Relaxed point defects in W2Ru5SiB2 (P4/mbm)

Each is one defect in a periodic cell, named by the atoms that it adds and removes. Nearby atoms may have rearranged, and its site needn't be the most stable one. Unless it was free, the lattice is the bulk crystal's, which may come from another functional.

One interstitial H atom (B12HRu30Si6W12), relaxed in r2SCAN with the lattice free:
61
Lattice="0 0 8.579 9.2232 0.057 0 0.0571 9.2297 0" pbc="T T T"
Si 0.024 0.015 0.004
B 5.779 1.149 0.005
W 2.972 1.635 0.013
W 7.581 2.992 0.004
B 1.133 3.476 0.003
B 8.033 5.869 0.005
W 1.672 6.26 0.004
B 3.512 8.061 0.004
Ru 7.301 0.643 1.434
Ru 0.606 1.948 1.434
Ru 5.179 2.637 1.434
Ru 2.659 3.991 1.434
Ru 9.207 4.692 1.434
Ru 6.514 5.078 1.434
Ru 3.974 6.512 1.434
H 5.774 6.7 1.434
Ru 8.754 7.38 1.434
Ru 2.013 8.66 1.434
Ru 4.68 9.204 1.434
Si 0.024 0.015 2.864
B 5.779 1.149 2.864
W 2.972 1.635 2.855
W 7.581 2.992 2.864
B 1.133 3.476 2.865
Si 4.584 4.569 2.878
B 8.033 5.869 2.863
W 1.672 6.26 2.864
W 6.387 7.62 2.947
B 3.512 8.061 2.865
Ru 7.302 0.633 4.295
Ru 0.607 1.948 4.295
Ru 5.191 2.653 4.297
Ru 2.663 4.007 4.297
Ru 9.209 4.688 4.294
Ru 6.519 5.157 4.29
Ru 4.049 6.545 4.288
Ru 8.749 7.384 4.297
Ru 2.02 8.652 4.296
Ru 4.691 9.211 4.296
Si 0.028 0.017 5.724
B 5.782 1.158 5.724
W 2.97 1.639 5.724
W 7.574 3.007 5.724
B 1.133 3.474 5.724
Si 4.6 4.595 5.724
B 8.036 5.859 5.724
W 1.684 6.257 5.724
W 6.334 7.557 5.724
B 3.513 8.055 5.724
Ru 7.302 0.633 7.152
Ru 0.607 1.948 7.153
Ru 5.191 2.653 7.151
Ru 2.663 4.007 7.15
Ru 9.209 4.688 7.153
Ru 6.519 5.157 7.157
Ru 4.049 6.545 7.16
Ru 8.749 7.384 7.151
Ru 2.02 8.652 7.151
Ru 4.691 9.211 7.151
W 6.387 7.62 8.5
Si 4.584 4.569 8.569
